Relaxed crystal structures

BaAg2SnS4 (P3121), relaxed in r2SCAN:
{"group": "P3_121", "cell": {"a": 6.618, "c": 16.509}, "sites": [["Ba", "3a", 0.4499, 0, "1/3"], ["Ag", "6c", 0.1141, 0.3656, 0.4331], ["Sn", "3b", 0.2766, 0, "5/6"], ["S", "6c", 0.0221, 0.4914, 0.047], ["S", "6c", 0.103, 0.7567, 0.4962]]}

BaCu2SnS4 (I222), relaxed in r2SCAN:
{"group": "I222", "cell": {"a": 6.375, "b": 7.488, "c": 8.211}, "sites": [["Cu", "4i", 0, 0, 0.3379], ["Ba", "2b", 0.5, 0, 0], ["Sn", "2d", 0, 0.5, 0], ["S", "8k", 0.2282, 0.3255, 0.1738]]}
